Relaxed structures: amorphous SiO2/HfO2 with an oxide layer of 50% Al and 50% Ce

Each slab has the added oxide between SiO2 below and HfO2 above. Learned potentials melted, quenched and relaxed it. DFT then relaxed only its middle, for up to 12 steps.

A slab (Al4Ce4Hf24O110Si24), relaxed in r2SCAN:
166
Lattice="10.5 0 0 0 10.5 0 0 0 29" pbc="T T F"
O 2.996 5.014 5.197
O 5.246 6.572 5.538
O 5.366 3.873 5.598
Si 4.455 5.193 5.9
O 7.318 8.254 6.133
O 0.257 4.085 6.162
O 7.016 1.911 6.337
Si 1.819 4.564 6.265
O 10.146 8.079 6.487
Si 5.887 7.631 6.623
O 3.101 0.407 6.718
O 2.465 3.141 6.786
Si 5.922 2.995 6.858
O 1.563 6.036 6.928
O 4.772 8.794 6.876
Si 8.675 8.676 6.97
O 8.685 10.321 7.019
O 2.119 8.527 7.304
Si 8.118 1.306 7.371
Si 0.922 7.451 7.367
Si 3.167 1.871 7.466
O 9.255 2.443 7.482
Si 3.418 9.474 7.451
O 4.739 2.2 7.614
Si 10.026 3.853 7.615
O 4.248 5.209 7.558
O 6.521 4.073 7.949
O 9.201 5.213 8.016
O 6.17 6.789 7.996
O 8.483 7.932 8.396
Si 5.619 5.339 8.468
O 7.323 1.287 8.785
O 0.644 3.569 8.769
O 2.486 1.594 8.922
Si 9.276 6.598 8.914
O 0.328 7.123 8.861
O 3.622 9.763 9.054
Si 2.89 0.382 9.954
O 5.155 5.202 10.014
Si 7.89 0.838 10.244
O 2.466 4.626 10.234
O 9.519 0.881 10.334
Si 1.056 3.82 10.326
O 8.73 6.35 10.391
O 7.361 9.838 10.476
O 1.486 10.428 10.629
Si 3.847 4.929 10.984
O 3.99 0.698 11.088
O 1.018 2.425 11.143
O 0.123 4.82 11.231
Si 0.362 0.922 11.253
O 7.343 1.892 11.346
O 4.207 3.527 11.746
Si 9.246 5.509 11.664
O 6.448 7.56 11.679
O 8.067 4.372 11.855
Si 7.033 9.057 11.863
O 3.901 6.19 12.008
Si 4.445 0.032 12.506
Si 7.804 2.87 12.54
O 8.453 8.923 12.633
O 5.991 10.073 12.608
O 0.093 0.469 12.791
O 3.563 9.219 12.814
Ce 6.248 5.76 12.85
O 9.12 6.43 12.984
O 9.189 2.486 13.228
Al 3.786 7.543 13.247
Si 3.95 3.01 13.274
O 4.234 1.375 13.489
O 6.645 3.11 13.593
Si 8.9 7.906 13.819
O 2.479 3.132 13.949
Si 9.686 1.128 14.011
O 4.649 4.279 14.076
O 5.307 7.291 14.11
O 2.65 6.843 14.376
O 10.338 8.292 14.434
O 8.462 0.31 14.647
O 7.061 5.461 14.804
O 7.794 7.819 14.95
O 0.151 1.555 15.227
Hf 1.407 7.904 15.489
O 2.406 9.628 15.485
Ce 2.39 1.181 15.585
Hf 6.246 3.769 15.58
Ce 2.824 4.713 15.615
Al 6.341 7.006 15.601
Al 7.529 0.647 16.111
O 4.538 2.733 16.074
O 7.581 2.427 16.195
O 4.996 5.669 16.167
O 0.974 5.96 16.186
O 6.008 10.332 16.395
O 1.821 2.949 16.56
O 6.246 7.595 17.363
Ce 10.024 2.505 17.454
O 8.628 4.804 17.469
O 0.967 8.129 17.515
O 8.573 0.433 17.62
O 0.829 0.605 17.604
O 3.561 0.738 17.701
O 3.743 7.854 17.774
O 8.977 7.874 17.816
O 3.387 4.522 17.871
Hf 10.21 6.157 17.856
Hf 5.01 9.593 17.905
O 6.025 4.094 17.998
Hf 4.713 2.503 18.093
O 0.399 4.276 18.153
Hf 4.876 6.059 18.162
Hf 10.104 9.573 18.191
O 6.102 1.392 18.802
Hf 7.685 4.427 19.177
Hf 7.524 7.776 19.205
Hf 2.163 0.763 19.287
O 1.126 6.232 19.333
Hf 2.329 7.893 19.266
O 6.455 9.479 19.265
Al 7.603 0.652 19.41
Hf 2.015 4.261 19.351
O 1.032 2.41 19.454
O 8.552 2.512 19.484
O 6.393 6.111 19.498
O 1.045 9.548 19.635
O 3.538 2.606 19.725
O 8.927 6.06 19.711
O 3.634 9.613 19.707
O 3.599 6.159 19.783
O 8.848 9.698 19.778
O 2.433 0.846 21.383
O 7.683 0.847 21.372
O 2.434 4.325 21.381
O 7.684 4.324 21.373
O 2.446 7.835 21.378
O 7.697 7.835 21.368
O 4.962 0.837 21.577
O 10.214 0.837 21.578
O 4.963 4.33 21.577
O 10.214 4.33 21.579
O 4.972 7.834 21.565
O 10.224 7.833 21.569
Hf 3.845 2.584 21.869
Hf 9.097 2.583 21.862
Hf 3.858 6.083 21.859
Hf 9.11 6.081 21.855
Hf 3.857 9.584 21.861
Hf 9.11 9.584 21.853
Hf 1.187 0.835 22.969
Hf 6.44 0.836 22.961
Hf 1.189 4.33 22.968
Hf 6.441 4.33 22.961
Hf 1.195 7.832 22.962
Hf 6.447 7.833 22.953
O 7.734 2.585 23.341
O 2.491 6.082 23.332
O 7.742 6.082 23.324
O 2.491 9.586 23.333
O 7.742 9.586 23.322
O 0.04 2.583 23.391
O 2.483 2.586 23.35
O 5.292 2.585 23.39
O 0.05 6.086 23.386
O 5.302 6.088 23.382
O 0.05 9.58 23.385
O 5.303 9.581 23.383

A slab (Al4Ce4Hf24O110Si24), relaxed in r2SCAN:
166
Lattice="10.5 0 0 0 10.5 0 0 0 29" pbc="T T F"
O 10.183 8.895 5.136
O 0.717 1.18 5.359
O 9.416 6.224 5.407
O 10.373 3.712 5.485
O 7.665 4.291 5.756
Si 0.645 10.102 5.831
O 4.187 0.811 5.854
O 5.076 3.48 5.899
Si 9.2 7.764 5.902
O 2.51 2.918 6.036
O 7.568 8.087 5.956
O 2.205 9.547 5.987
Si 9.216 4.729 6.061
Si 0.905 2.618 6.162
O 4.89 8.663 6.309
Si 3.995 2.358 6.428
Si 6.223 4.49 6.504
O 5.842 6.102 6.466
Si 3.746 9.859 6.527
Si 6.169 7.696 6.764
O 10.27 10.38 7.164
O 9.73 7.758 7.437
O 9.373 4.705 7.691
O 0.59 2.769 7.782
O 4.166 2.169 8.048
O 6.368 3.982 8.032
O 3.679 10.112 8.147
Si 9.988 9.17 8.178
O 6.127 0.39 8.329
O 6.428 7.874 8.388
Si 10.389 3.931 8.703
Si 4.596 0.791 8.81
O 0.977 9.071 8.798
O 8.571 9.499 8.855
O 0.895 5.062 9.251
Si 7.257 10.292 9.326
Si 6.423 4.528 9.543
O 7.177 5.941 9.727
O 9.619 3.113 9.894
O 4.896 4.673 10.046
Si 6.6 7.499 10.024
O 7.931 0.97 10.262
O 4.353 0.858 10.4
Si 1.094 8.985 10.441
O 6.694 9.213 10.409
O 7.086 3.381 10.469
Si 1.227 5.857 10.618
Si 8.377 2.492 10.72
O 5.139 7.217 10.711
O 2.799 5.895 10.843
O 0.791 7.406 10.75
Si 4.378 5.83 11.04
O 2.469 9.61 10.998
O 10.362 9.799 11.1
O 7.856 7.462 11.515
Si 3.569 0.121 11.646
O 0.446 4.96 11.719
Ce 8.498 9.732 12.101
O 8.732 2.181 12.293
O 2.955 1.317 12.631
O 4.629 5.403 12.577
O 4.535 9.829 12.61
O 7.658 4.927 12.775
Si 8.052 6.471 12.775
Si 0.173 5.164 13.296
O 7.083 10.319 13.315
O 9.638 6.464 13.376
O 0.907 0.295 13.772
Si 8.893 2.619 13.874
O 9.931 3.871 13.947
O 1.587 5.438 13.998
Al 5.492 10.164 13.993
Si 2.225 1.162 14.094
O 7.233 6.962 14.11
O 9.428 9.24 14.124
Ce 3.592 4.638 14.194
Al 7.303 4.882 14.54
O 9.343 1.348 14.738
O 1.902 2.657 14.681
O 7.548 3.08 14.668
Si 10.208 10.481 14.808
O 5.651 4.611 15.034
O 5.446 0.983 15.159
O 4.931 9.007 15.227
O 2.906 0.389 15.329
O 3.691 6.375 15.553
Ce 9.277 7.552 15.732
O 0.74 7.164 15.868
Hf 5.837 2.715 16.02
Ce 5.823 7.202 16.046
O 3.937 3.208 16.132
O 7.953 5.521 16.1
O 0.071 10.057 16.313
Al 2.223 3.025 16.408
Al 2.173 6.359 16.364
O 7.574 8.334 16.524
Hf 4.195 10.24 16.699
O 1.683 4.665 16.82
O 6.613 3.464 17.679
O 5.376 1.073 17.802
O 1.976 1.936 17.756
O 5.26 8.771 17.853
O 6.006 6.166 17.99
Hf 0.691 0.233 18.145
O 9.58 4.15 18.089
O 9.395 6.72 18.096
O 2.179 6.858 18.069
O 2.647 9.733 18.058
O 9.517 1.331 18.205
Hf 7.8 5.144 18.206
Hf 0.611 5.451 18.513
O 0.327 9.102 19.287
O 4.145 3.738 19.389
Hf 5.772 10.333 19.426
Hf 9.574 2.706 19.542
Hf 5.928 2.828 19.548
Hf 5.725 7.426 19.54
Hf 2.541 8.155 19.568
O 7.344 8.97 19.587
Hf 2.591 2.593 19.651
O 0.96 3.863 19.69
Hf 9.168 7.992 19.672
O 7.716 3.798 19.842
O 7.191 1.193 20.031
O 7.623 6.461 20.021
O 0.777 1.282 20.065
O 4.255 1.267 20.111
O 0.537 6.648 20.126
O 3.979 6.613 20.069
O 4.338 9.07 20.095
O 2.352 2.478 21.713
O 5.851 2.475 21.714
O 9.357 2.48 21.715
O 2.35 7.727 21.712
O 5.855 7.724 21.71
O 9.362 7.729 21.713
O 2.348 5.2 21.91
O 5.851 5.197 21.907
O 9.352 5.2 21.907
O 5.852 10.447 21.907
O 9.354 10.45 21.912
O 2.353 10.45 21.913
Hf 0.603 1.065 22.2
Hf 4.101 1.063 22.198
Hf 7.601 1.062 22.199
Hf 0.601 6.317 22.196
Hf 4.099 6.312 22.192
Hf 7.6 6.312 22.194
Hf 2.348 3.727 23.299
Hf 5.848 3.726 23.298
Hf 9.351 3.729 23.299
Hf 2.352 8.976 23.299
Hf 5.852 8.973 23.296
Hf 9.355 8.978 23.301
O 0.602 2.435 23.672
O 4.1 2.43 23.672
O 7.597 2.431 23.67
O 0.597 4.877 23.725
O 4.1 4.872 23.72
O 7.6 4.873 23.721
O 0.602 7.683 23.672
O 4.103 7.678 23.665
O 7.602 7.681 23.665
O 0.604 10.126 23.729
O 4.104 10.12 23.724
O 7.6 10.122 23.724

A slab (Al4Ce4Hf24O110Si24), relaxed in r2SCAN:
166
Lattice="10.5 0 0 0 10.5 0 0 0 29" pbc="T T F"
O 1.71 0.561 5.212
O 2.025 3.406 5.339
O 2.77 6.049 5.602
O 9.518 6.581 5.592
O 8.828 3.955 5.65
O 4.935 7.755 5.715
O 2.35 8.626 5.72
O 10.242 9.147 5.686
Si 1.447 2 5.933
O 10.325 1.927 6.056
Si 1.227 9.735 6.055
O 7.623 1.511 6.16
Si 3.375 7.465 6.17
Si 2.111 4.739 6.316
O 7.717 8.217 6.266
Si 8.882 2.516 6.427
Si 9.522 5.212 6.434
Si 9.323 7.994 6.374
Si 6.15 8.318 6.686
O 0.576 4.932 6.814
O 5.924 9.937 6.779
Si 6.875 0.625 7.327
O 2.175 1.933 7.39
O 3.033 4.495 7.611
O 1.116 10.161 7.645
O 8.635 5.38 7.802
O 3.365 7.484 7.795
O 9.944 7.774 7.88
O 8.842 2.826 8.025
O 5.944 7.46 8.066
O 8.086 10.448 8.172
O 5.98 1.523 8.319
Si 1.67 0.915 8.542
Si 8.258 4.146 8.777
Si 4.543 7.228 8.885
O 6.67 3.954 9
Si 3.45 4.477 9.142
O 3.071 0.497 9.259
Si 5.751 2.7 9.343
O 4.219 3.086 9.301
O 4.441 5.716 9.44
Si 10.342 7.982 9.463
O 0.607 1.524 9.566
O 1.428 7.816 9.776
Si 8.39 10.208 9.757
O 9.845 9.477 9.874
O 4.05 8.186 10.1
O 8.77 4.137 10.333
O 2.29 4.327 10.267
O 7.186 9.493 10.535
O 9.64 7.004 10.567
O 8.598 1.059 10.654
Si 2.589 8.277 10.826
Si 3.258 0.446 10.864
O 5.989 2.295 10.887
O 2.15 9.809 11.274
O 4.66 0.087 11.46
O 2.577 1.813 11.451
Ce 0.034 1.498 11.574
Si 2.537 3.461 11.639
Si 8.216 4.182 11.882
O 4.024 3.839 12.193
O 6.625 4.331 12.193
Si 9.614 6.873 12.205
O 2.721 7.503 12.216
Ce 6.647 0.252 12.263
Si 5.503 3.156 12.251
O 1.164 3.521 12.472
O 8.792 5.521 12.527
O 8.779 2.838 12.631
O 0.552 6.53 12.898
O 8.982 8.131 12.981
O 9.74 0.372 13.307
O 5.675 2.013 13.328
Si 1.785 7.495 13.556
O 6.154 9.239 13.657
O 1.007 8.799 14.064
Al 9.807 9.22 14.135
Al 9.049 1.841 14.16
O 3.692 8.541 14.598
Ce 0.58 4.57 14.652
O 2.342 6.44 14.677
O 7.649 1.146 14.809
O 10.294 2.692 14.91
Si 5.1 9.241 14.868
O 9.161 5.631 15.267
Ce 7.68 6.867 15.64
O 8.96 8.9 15.663
O 5.185 0.1 15.767
Hf 3.923 6.827 15.933
O 2.004 4.177 15.961
O 5.48 5.534 16.015
O 5.641 8.16 16.022
Al 6.597 1.125 16.131
O 6.473 2.517 17.171
O 7.138 0.063 17.536
O 7.58 7.817 17.54
O 3.496 8.226 17.46
O 0.209 0.255 17.649
O 3.482 5.71 17.603
Hf 5.452 4.238 17.747
O 0.306 8.249 17.684
O 0.037 3.135 17.794
O 3.727 3.176 17.77
O 7.569 5.11 17.763
O 0.105 5.518 17.791
Hf 9.06 9.328 17.841
O 3.603 0.218 17.879
Hf 5.262 9.503 17.883
Hf 1.836 4.166 17.986
Hf 1.867 9.522 18.125
Al 9.199 4.317 18.305
O 5.471 7.949 19.143
Hf 0.058 1.611 19.157
Hf 7.1 1.567 19.166
Hf 3.721 1.739 19.243
O 8.676 2.789 19.222
Hf 7.314 6.656 19.198
Hf 0.228 6.884 19.238
Hf 3.672 6.868 19.247
O 1.89 2.664 19.403
O 8.894 0.201 19.548
O 5.512 2.768 19.509
O 5.456 5.456 19.486
O 2.011 8.036 19.537
O 8.983 7.989 19.459
O 5.47 0.163 19.607
O 1.808 0.2 19.716
O 9.017 5.44 19.744
O 1.991 5.462 19.666
O 0.18 1.337 21.324
O 3.686 1.334 21.33
O 7.186 1.341 21.335
O 0.185 6.583 21.32
O 3.695 6.582 21.325
O 7.201 6.589 21.329
O 0.19 4.055 21.521
O 3.691 4.055 21.526
O 7.19 4.061 21.532
O 0.188 9.31 21.514
O 3.693 9.307 21.517
O 7.191 9.311 21.524
Hf 1.94 5.168 21.807
Hf 5.441 5.173 21.814
Hf 8.944 5.176 21.811
Hf 1.939 10.422 21.803
Hf 5.441 10.425 21.815
Hf 8.939 10.429 21.809
Hf 0.187 2.585 22.913
Hf 3.687 2.584 22.917
Hf 7.188 2.591 22.921
Hf 0.191 7.837 22.904
Hf 3.693 7.836 22.908
Hf 7.196 7.838 22.913
O 1.932 1.288 23.278
O 5.434 1.291 23.291
O 8.939 1.296 23.287
O 1.938 3.731 23.341
O 5.435 3.734 23.346
O 8.94 3.739 23.342
O 1.941 6.54 23.273
O 5.446 6.541 23.284
O 8.951 6.545 23.286
O 1.942 8.982 23.328
O 5.441 8.982 23.337
O 8.944 8.989 23.335

A slab (Al4Ce4Hf24O110Si24), relaxed in r2SCAN:
166
Lattice="10.5 0 0 0 10.5 0 0 0 29" pbc="T T F"
O 8.546 9.016 5.104
O 9.991 1.163 5.301
O 8.214 6.169 5.334
O 1.482 3.083 5.73
O 9.409 3.753 5.747
O 6.736 4.058 5.93
Si 7.879 7.685 5.868
Si 9.007 10.452 5.856
O 2.165 5.665 6.013
O 6.249 7.796 6.023
O 7.59 0.715 6.073
Si 10.462 2.546 6.09
Si 8.198 4.75 6.177
O 3.49 7.952 6.317
O 4.088 3.887 6.35
Si 2.477 4.132 6.498
O 5.176 10.099 6.539
Si 4.969 8.501 6.761
Si 2.273 7.023 6.911
Si 5.566 3.624 6.978
O 0.841 7.789 6.96
Si 6.334 0.602 7.091
O 9.816 9.944 7.181
O 5.664 2.043 7.291
O 8.616 7.689 7.305
O 10.492 2.224 7.673
Si 10.016 8.405 7.682
O 8.33 4.993 7.794
O 2.137 4.033 8.082
O 4.992 8.235 8.35
O 5.89 4.426 8.377
O 2.608 6.528 8.436
O 6.987 0.029 8.456
Si 7.31 4.896 9.058
Si 10.223 1.765 9.204
O 10.334 8.273 9.243
O 8.608 1.916 9.346
Si 2.213 5.162 9.255
O 6.871 6.436 9.365
Si 5.78 7.58 9.636
O 0.034 0.264 9.741
Si 7.324 1.011 9.748
O 6.174 2.095 10.185
O 0.666 2.67 10.156
O 0.925 5.651 10.176
O 3.078 4.359 10.38
O 7.667 4.235 10.453
O 6.654 8.634 10.468
Si 0.008 9.315 10.462
O 4.572 7.083 10.605
O 7.596 0.288 11.152
Si 6.657 3.232 11.245
O 1.388 9.134 11.281
O 9.266 8.986 11.436
Ce 2.249 2.745 11.534
Si 7.67 9.225 11.571
O 2.893 0.749 11.795
Si 1.092 5.85 11.774
O 5.353 3.958 11.853
Si 3.947 7.215 12.072
O 2.527 6.473 12.177
O 7.581 2.669 12.417
Si 2.409 9.8 12.376
O 10.483 6.789 12.454
O 3.683 8.752 12.512
O 1.001 4.408 12.562
O 10.297 2.311 13.047
O 7.181 8.748 13.023
O 4.943 6.344 13.098
Si 4.954 4.67 13.271
Si 8.738 2.22 13.408
O 3.457 4.157 13.632
O 1.716 10.053 13.795
O 8.348 0.838 14.095
Al 0.093 3.768 14.104
Si 10.135 6.794 14.051
O 8.586 6.34 14.15
O 6.058 4.294 14.332
O 8.827 3.491 14.582
O 0.532 5.54 14.692
Ce 6.924 7.494 14.719
Al 2.278 4.754 14.823
O 10.352 8.188 14.787
Al 0.849 9.559 15.191
O 1.369 3.3 15.333
O 5.09 8.328 15.364
Al 7.287 3.978 15.512
O 3.07 5.915 15.791
Hf 8.426 0.6 16.026
O 7.531 9.382 16.123
O 10.427 0.242 16.246
O 7.201 2.352 16.339
O 7.053 5.534 16.354
Hf 3.631 7.61 16.4
O 2.067 8.929 16.354
Ce 1.333 2.445 17.661
O 5.157 7.322 17.881
O 0.073 4.226 17.997
O 5.289 0.619 18.057
O 7.989 0.622 18.117
O 5.364 3.944 18.107
O 2.629 4.114 18.131
Ce 6.508 9.237 18.142
O 2.381 0.501 18.177
O 0.177 7.412 18.204
O 7.814 7.42 18.236
O 7.891 3.966 18.317
Hf 6.643 5.643 18.347
O 2.676 7.4 18.279
Hf 6.551 2.309 18.412
Hf 1.45 9.128 18.377
Hf 1.28 5.743 18.625
O 10.313 2.075 19.301
O 10.326 9.49 19.485
Hf 3.892 0.582 19.649
Hf 3.996 3.948 19.686
Hf 9.278 3.963 19.685
Hf 9.19 7.49 19.67
Hf 9.105 0.526 19.793
Hf 4.071 7.41 19.776
O 5.025 9.218 19.796
O 5.167 5.727 19.91
O 5.133 2.229 19.958
O 2.627 2.284 20.114
O 7.899 5.745 20.131
O 10.397 5.708 20.061
O 2.53 9.203 20.118
O 7.846 2.238 20.184
O 2.61 5.726 20.193
O 7.878 9.252 20.152
O 3.754 0.486 21.817
O 9.006 0.489 21.826
O 3.753 3.99 21.819
O 9.003 3.992 21.826
O 3.755 7.489 21.818
O 9.006 7.488 21.825
O 1.226 0.494 22.017
O 6.478 0.496 22.017
O 1.225 3.993 22.014
O 6.477 3.995 22.017
O 1.227 7.492 22.016
O 6.479 7.495 22.019
Hf 2.34 2.244 22.302
Hf 7.593 2.244 22.309
Hf 2.341 5.743 22.302
Hf 7.593 5.744 22.311
Hf 2.342 9.243 22.303
Hf 7.594 9.244 22.31
Hf 5.005 0.492 23.403
Hf 10.258 0.493 23.409
Hf 5.006 3.993 23.403
Hf 10.258 3.993 23.408
Hf 5.006 7.493 23.404
Hf 10.258 7.492 23.408
O 0.904 2.244 23.83
O 3.711 2.241 23.773
O 6.152 2.244 23.831
O 8.962 2.244 23.782
O 0.906 5.742 23.829
O 3.713 5.744 23.774
O 6.152 5.743 23.831
O 8.963 5.745 23.784
O 0.904 9.244 23.829
O 3.712 9.241 23.775
O 6.152 9.245 23.83
O 8.964 9.24 23.783

A slab (Al4Ce4Hf24O110Si24), relaxed in r2SCAN:
166
Lattice="10.5 0 0 0 10.5 0 0 0 29" pbc="T T F"
O 1.194 2.421 5.312
O 9.444 0.815 5.671
O 3.773 2.955 5.737
O 1.853 4.984 5.694
O 1.628 7.661 5.79
O 5.391 8.342 5.946
Si 2.246 3.444 6.029
O 3.962 6.274 6.016
O 7.312 9.922 5.97
O 5.031 0.62 6.086
Si 0.433 1.247 6.133
O 1.341 10.381 6.09
O 9.752 8.802 6.26
Si 2.404 6.354 6.384
O 6.418 5.698 6.517
Si 0.856 8.887 6.528
Si 8.786 10.09 6.523
Si 4.861 2.137 6.644
Si 5.823 9.786 6.559
O 6.269 3.005 6.656
Si 5.295 6.881 6.659
Si 6.443 4.4 7.509
O 0.125 1.775 7.637
O 2.088 3.343 7.628
O 2.34 6.485 8.014
O 1.108 8.76 8.125
O 8.699 10.322 8.138
O 4.353 1.982 8.195
O 5.719 9.681 8.188
O 5.27 7.155 8.261
O 5.158 4.375 8.504
O 7.704 4.504 8.54
Si 0.986 2.712 8.617
Si 1.553 7.498 9.027
Si 5.941 8.342 9.117
Si 4.928 2.971 9.288
O 0.121 3.906 9.264
O 7.559 8.273 9.358
O 6.425 2.486 9.64
Si 8.496 9.602 9.613
O 0.578 6.401 9.766
O 1.703 1.979 9.875
Si 7.595 3.614 9.909
O 1.947 8.383 10.339
O 9.846 9.111 10.418
O 7.642 0.164 10.517
Si 0.457 4.953 10.466
O 5.245 8.687 10.518
O 8.654 2.594 10.645
O 4.012 2.992 10.584
Si 2.485 2.811 11.021
O 6.971 4.663 10.976
O 1.826 4.3 11.189
Si 0.75 9.001 11.291
Si 7.792 1.437 11.518
O 9.873 4.992 11.637
O 1.012 0.052 11.748
Si 5.118 9.101 12.077
O 6.744 2.452 12.326
Si 6.419 4.067 12.379
O 3.531 9.086 12.417
O 2.485 2.053 12.485
O 4.87 4.378 12.649
O 8.634 0.755 12.727
O 0.851 8.145 12.694
O 5.674 10.496 12.707
O 5.851 7.893 12.917
Si 1.424 0.894 13.051
O 7.252 4.88 13.52
O 0.248 1.911 13.592
Ce 9.525 4.396 13.682
Hf 2.475 8.365 13.889
Si 9.257 1.348 14.083
Ce 3.544 4.011 14.214
O 3.813 6.819 14.243
O 1.701 10.36 14.295
Al 5.26 0.348 14.408
Si 5.219 7.687 14.404
O 8.566 2.664 14.627
O 4.29 1.854 14.717
O 0.384 5.367 14.799
O 4.674 9.174 14.894
O 9.417 0.235 15.223
Al 6.792 5.276 15.218
O 6.308 6.967 15.346
O 5.5 4.104 15.491
O 6.381 0.975 15.703
O 8.447 5.068 15.822
O 2.597 4.08 15.923
O 9.652 7.676 15.946
O 1.888 8.188 15.886
Hf 0.169 9.343 15.987
Al 5.359 2.427 16.132
Al 10.1 5.986 16.264
Ce 7.902 0.915 17.445
O 4.125 2.258 17.494
O 1.058 5.92 17.521
O 9.247 9.616 17.526
O 6.553 2.817 17.59
O 9.178 2.748 17.654
O 3.685 6.183 17.706
Ce 7.818 7.797 17.717
O 6.566 9.553 17.692
O 1.217 9.872 17.685
O 6.544 5.894 17.788
O 3.769 9.659 17.766
O 1.5 2.563 17.914
Hf 2.569 4.411 17.912
O 9.151 5.986 17.862
Hf 2.681 7.92 17.892
Hf 7.953 4.33 18.148
Hf 2.719 0.879 18.205
Hf 5.169 6.09 19.248
Hf 5.321 2.556 19.287
Hf 10.492 2.596 19.278
O 4.123 4.261 19.283
Hf 5.271 9.599 19.269
Hf 10.423 9.665 19.319
O 9.374 0.872 19.382
Hf 0.023 6.113 19.351
O 4.134 7.871 19.445
O 9.392 7.9 19.452
O 6.628 0.898 19.599
O 9.374 4.327 19.64
O 1.444 7.834 19.552
O 4.087 0.879 19.659
O 1.424 4.463 19.701
O 6.614 7.829 19.686
O 1.402 0.802 19.789
O 6.66 4.255 19.767
O 0.271 2.602 21.392
O 5.521 2.6 21.394
O 0.27 6.103 21.391
O 5.52 6.103 21.393
O 0.27 9.604 21.391
O 5.52 9.601 21.392
O 2.799 2.594 21.589
O 8.049 2.596 21.589
O 2.799 6.093 21.588
O 8.049 6.094 21.59
O 2.799 9.594 21.588
O 8.049 9.594 21.588
Hf 1.685 0.845 21.877
Hf 6.936 0.844 21.876
Hf 1.686 4.344 21.877
Hf 6.936 4.346 21.878
Hf 1.687 7.845 21.875
Hf 6.936 7.845 21.877
Hf 4.272 2.594 22.979
Hf 9.523 2.595 22.978
Hf 4.271 6.094 22.978
Hf 9.522 6.095 22.977
Hf 4.272 9.593 22.976
Hf 9.522 9.594 22.977
O 5.567 0.846 23.349
O 0.317 4.35 23.347
O 5.567 4.349 23.349
O 0.318 7.85 23.347
O 5.567 7.849 23.35
O 0.317 0.849 23.35
O 3.127 0.843 23.403
O 8.377 0.845 23.401
O 3.126 4.343 23.403
O 8.377 4.344 23.405
O 3.126 7.843 23.401
O 8.377 7.844 23.402
